Relaxed surfaces of Hf5Zn3 (P4/mmm)

Miller indices refer to the conventional cell with roughly a = 3.2 Å, c = 14.9 Å. A slab's termination, or an adsorbate's site, needn't be the most stable one. Unless it was free, the lattice is the bulk crystal's, which may come from another functional.

A (110) slab (20 Hf and 12 Zn atoms), relaxed in RPBE:
32
Lattice="4.6171 0 0 0 14.9721 0 0 0 21.9256" pbc="T T F"
Zn 2.309 7.486 7.339
Zn 0 1.727 7.363
Zn 0 13.245 7.363
Hf 2.309 0 7.579
Hf 2.309 3.457 7.628
Hf 0 5.736 7.62
Hf 0 9.236 7.62
Hf 2.309 11.515 7.628
Hf 0 0 9.786
Hf 0 3.615 9.764
Hf 2.309 5.671 9.751
Hf 2.309 9.301 9.751
Hf 0 11.357 9.764
Zn 2.309 1.774 9.903
Zn 0 7.486 9.925
Zn 2.309 13.198 9.903
Zn 0 1.774 12.022
Zn 2.309 7.486 12
Zn 0 13.198 12.022
Hf 2.309 0 12.139
Hf 2.309 3.615 12.162
Hf 0 5.671 12.175
Hf 0 9.301 12.175
Hf 2.309 11.357 12.162
Hf 0 0 14.347
Hf 0 3.457 14.298
Hf 2.309 5.736 14.305
Hf 2.309 9.236 14.305
Hf 0 11.515 14.298
Zn 2.309 1.727 14.563
Zn 0 7.486 14.586
Zn 2.309 13.245 14.563

A (110) slab with H added as an adsorbate (1 H, 40 Hf and 24 Zn atoms), relaxed in RPBE with the first 32 atoms held:
65
Lattice="9.2342 0 0 0 14.9721 0 0 0 21.9256" pbc="T T F"
Zn 0 1.727 6.113
Zn 4.617 1.727 6.113
Zn 2.309 7.486 6.089
Zn 6.926 7.486 6.089
Zn 0 13.245 6.113
Zn 4.617 13.245 6.113
Hf 2.309 0 6.329
Hf 6.926 0 6.329
Hf 2.309 3.457 6.378
Hf 6.926 3.457 6.378
Hf 0 5.736 6.37
Hf 4.617 5.736 6.37
Hf 0 9.236 6.37
Hf 4.617 9.236 6.37
Hf 2.309 11.515 6.378
Hf 6.926 11.515 6.378
Hf 0 0 8.536
Hf 4.617 0 8.536
Hf 0 3.615 8.514
Hf 4.617 3.615 8.514
Hf 2.309 5.671 8.501
Hf 6.926 5.671 8.501
Hf 2.309 9.301 8.501
Hf 6.926 9.301 8.501
Hf 0 11.357 8.514
Hf 4.617 11.357 8.514
Zn 2.309 1.774 8.653
Zn 6.926 1.774 8.653
Zn 0 7.486 8.675
Zn 4.617 7.486 8.675
Zn 2.309 13.198 8.653
Zn 6.926 13.198 8.653
Zn 0.008 1.779 10.811
Zn 4.609 1.774 10.763
Zn 2.3 7.483 10.785
Zn 6.933 7.484 10.75
Zn 4.622 13.197 10.766
Zn 9.228 13.19 10.754
Hf 2.302 3.614 10.92
Hf 6.931 3.616 10.899
Hf 0.006 5.658 10.929
Hf 4.615 5.658 10.915
Hf 4.614 9.301 10.928
Hf 9.227 9.325 10.911
Hf 2.312 11.366 10.905
Hf 6.917 11.367 10.91
Hf 2.312 14.948 10.871
Hf 6.928 14.97 10.887
Hf 4.622 3.452 13.033
Hf 6.921 5.729 13.039
Hf 6.923 9.25 13.05
Hf 0.003 11.542 13.036
Hf 4.612 11.53 13.044
Hf 2.299 9.263 13.054
Hf 9.231 14.938 13.081
Hf 4.632 14.962 13.087
Zn 2.31 1.677 13.238
Zn 6.965 1.748 13.249
Hf 0.055 3.533 13.171
Hf 2.266 5.655 13.167
Zn 4.589 7.472 13.274
Zn 9.23 7.504 13.253
Zn 2.32 13.248 13.345
Zn 6.923 13.228 13.369
H 1.178 4.581 14.459

A (110) slab with H added as an adsorbate (1 H, 40 Hf and 24 Zn atoms), relaxed in RPBE with the first 32 atoms held:
65
Lattice="9.2342 0 0 0 14.9721 0 0 0 21.9256" pbc="T T F"
Zn 0 1.727 6.113
Zn 4.617 1.727 6.113
Zn 2.309 7.486 6.089
Zn 6.926 7.486 6.089
Zn 0 13.245 6.113
Zn 4.617 13.245 6.113
Hf 2.309 0 6.329
Hf 6.926 0 6.329
Hf 2.309 3.457 6.378
Hf 6.926 3.457 6.378
Hf 0 5.736 6.37
Hf 4.617 5.736 6.37
Hf 0 9.236 6.37
Hf 4.617 9.236 6.37
Hf 2.309 11.515 6.378
Hf 6.926 11.515 6.378
Hf 0 0 8.536
Hf 4.617 0 8.536
Hf 0 3.615 8.514
Hf 4.617 3.615 8.514
Hf 2.309 5.671 8.501
Hf 6.926 5.671 8.501
Hf 2.309 9.301 8.501
Hf 6.926 9.301 8.501
Hf 0 11.357 8.514
Hf 4.617 11.357 8.514
Zn 2.309 1.774 8.653
Zn 6.926 1.774 8.653
Zn 0 7.486 8.675
Zn 4.617 7.486 8.675
Zn 2.309 13.198 8.653
Zn 6.926 13.198 8.653
Zn 2.309 7.474 10.711
Zn 0 1.801 10.772
Zn 4.617 1.801 10.772
Hf 2.309 3.638 10.813
Zn 0.026 13.222 10.801
Zn 4.591 13.222 10.801
Hf 6.926 0.004 10.871
Hf 2.309 0.067 10.912
Hf 6.926 3.561 10.918
Hf 4.66 5.633 10.942
Hf 9.191 5.633 10.942
Zn 6.926 7.47 10.851
Hf 4.624 9.302 10.924
Hf 9.227 9.302 10.924
Hf 2.309 11.345 10.913
Hf 6.926 11.376 10.918
Hf 2.309 5.749 13.027
Hf 2.309 9.189 13.033
Hf 0.046 11.504 13.037
Hf 4.571 11.504 13.037
Hf 4.819 0.125 13.097
Hf 9.032 0.125 13.097
Hf 0.344 3.384 13.131
Hf 4.273 3.384 13.131
Hf 6.926 5.491 13.144
Hf 6.926 9.309 13.078
Zn 2.309 13.397 13.213
Zn 4.701 7.441 13.259
Zn 9.15 7.441 13.259
Zn 6.926 13.117 13.332
Zn 6.926 2.16 13.434
Zn 2.309 1.271 13.54
H 2.309 4.08 14.189

A (110) slab (40 Hf and 24 Zn atoms), relaxed in RPBE with the first 32 atoms held:
64
Lattice="9.2342 0 0 0 14.9721 0 0 0 21.9256" pbc="T T F"
Zn 0 1.727 6.113
Zn 4.617 1.727 6.113
Zn 2.309 7.486 6.089
Zn 6.926 7.486 6.089
Zn 0 13.245 6.113
Zn 4.617 13.245 6.113
Hf 2.309 0 6.329
Hf 6.926 0 6.329
Hf 2.309 3.457 6.378
Hf 6.926 3.457 6.378
Hf 0 5.736 6.37
Hf 4.617 5.736 6.37
Hf 0 9.236 6.37
Hf 4.617 9.236 6.37
Hf 2.309 11.515 6.378
Hf 6.926 11.515 6.378
Hf 0 0 8.536
Hf 4.617 0 8.536
Hf 0 3.615 8.514
Hf 4.617 3.615 8.514
Hf 2.309 5.671 8.501
Hf 6.926 5.671 8.501
Hf 2.309 9.301 8.501
Hf 6.926 9.301 8.501
Hf 0 11.357 8.514
Hf 4.617 11.357 8.514
Zn 2.309 1.774 8.653
Zn 6.926 1.774 8.653
Zn 0 7.486 8.675
Zn 4.617 7.486 8.675
Zn 2.309 13.198 8.653
Zn 6.926 13.198 8.653
Zn 4.621 1.772 10.773
Zn 9.23 1.772 10.771
Zn 2.308 7.488 10.752
Zn 6.924 7.487 10.756
Zn 0.001 13.196 10.765
Zn 4.614 13.197 10.764
Hf 2.308 -0.001 10.887
Hf 2.309 3.611 10.906
Hf 6.926 3.611 10.909
Hf 4.616 5.667 10.92
Hf 9.233 5.667 10.918
Hf 4.617 9.306 10.924
Hf 9.233 9.304 10.925
Hf 2.308 11.361 10.908
Hf 6.925 11.361 10.909
Hf 6.925 14.964 10.888
Hf 0.012 3.456 13.043
Hf 4.607 3.457 13.044
Hf 0 11.529 13.044
Hf 4.616 11.53 13.046
Hf 2.304 5.73 13.051
Hf 6.927 5.725 13.052
Hf 2.308 9.249 13.058
Hf 6.923 9.257 13.059
Hf 4.62 14.956 13.096
Hf 9.231 14.958 13.096
Zn 2.309 1.708 13.303
Zn 6.925 1.731 13.292
Zn 4.621 7.483 13.308
Zn 9.229 7.489 13.315
Zn 2.308 13.245 13.321
Zn 6.926 13.235 13.341
